Relaxed point defects in AlN2Ga (Cmmm)

Each is one defect in a periodic cell, named by the atoms that it adds and removes. Nearby atoms may have rearranged, and its site needn't be the most stable one. Unless it was free, the lattice is the bulk crystal's, which may come from another functional.

One interstitial He atom (Al16Ga16HeN32), relaxed in r2SCAN with the lattice free:
65
Lattice="-7.5527 0.0407 -6.2762 7.5527 -0.0407 -6.2762 0.0417 -7.6993 6.2762" pbc="T T T"
N -0.028 -1.392 -9.415
Al -1.34 0 -9.415
Al 1.322 -0.036 -9.415
Ga 0.067 -5.253 -7.854
N -1.419 -3.896 -7.862
N 1.445 -3.842 -7.847
Ga -0.013 -2.493 -7.849
Ga -3.761 -1.371 -7.835
Ga 3.794 -1.413 -7.849
N 2.337 -0.064 -7.847
N -5.196 -0.022 -7.831
N 0.054 -6.344 -6.28
Al -2.428 -3.87 -6.284
Al 2.458 -3.866 -6.278
N -3.739 -2.475 -6.274
N 3.814 -2.516 -6.28
N -0.033 -1.39 -6.28
Al -6.229 0 -6.276
Al -1.343 0.005 -6.27
Al 1.323 -0.04 -6.278
Al 6.209 -0.036 -6.284
Ga 0.025 -5.247 -4.711
N -1.42 -3.887 -4.711
N 1.425 -3.843 -4.723
Ga -0.01 -2.494 -4.719
Ga -3.758 -1.372 -4.705
Ga 3.792 -1.412 -4.719
N 2.357 -0.063 -4.723
N -5.216 -0.024 -4.708
N 0.049 -6.342 -3.139
N -3.778 -5.223 -3.139
N 3.667 -5.231 -3.139
Al -2.431 -3.866 -3.139
Al 5.073 -3.87 -3.139
Al -5.093 -3.829 -3.139
Al 2.407 -3.847 -3.139
N -3.743 -2.473 -3.139
N 3.774 -2.492 -3.139
N 0.007 -1.414 -3.139
Al 1.375 -0.059 -3.139
Al -1.292 -0.036 -3.139
N -2.309 -7.677 -1.567
N 5.242 -7.709 -1.586
Ga 3.757 -6.352 -1.578
Ga -3.755 -6.318 -1.567
Ga 0.025 -5.247 -1.567
N -1.42 -3.887 -1.567
N 1.425 -3.843 -1.555
Ga -0.01 -2.494 -1.558
N 0.054 -6.344 0.002
N 3.769 -5.262 -0.003
N -3.784 -5.221 0.002
Al -2.428 -3.87 0.006
Al 2.458 -3.866 0
N -0.033 -1.39 0.002
N -2.311 -7.668 1.584
N 5.244 -7.718 1.566
Ga 3.798 -6.358 1.565
Ga -3.796 -6.311 1.576
Ga 0.067 -5.253 1.576
N -1.419 -3.896 1.584
N 1.445 -3.842 1.569
Ga -0.013 -2.493 1.571
N 0.157 -6.375 3.137
He -1.865 -5.782 3.137
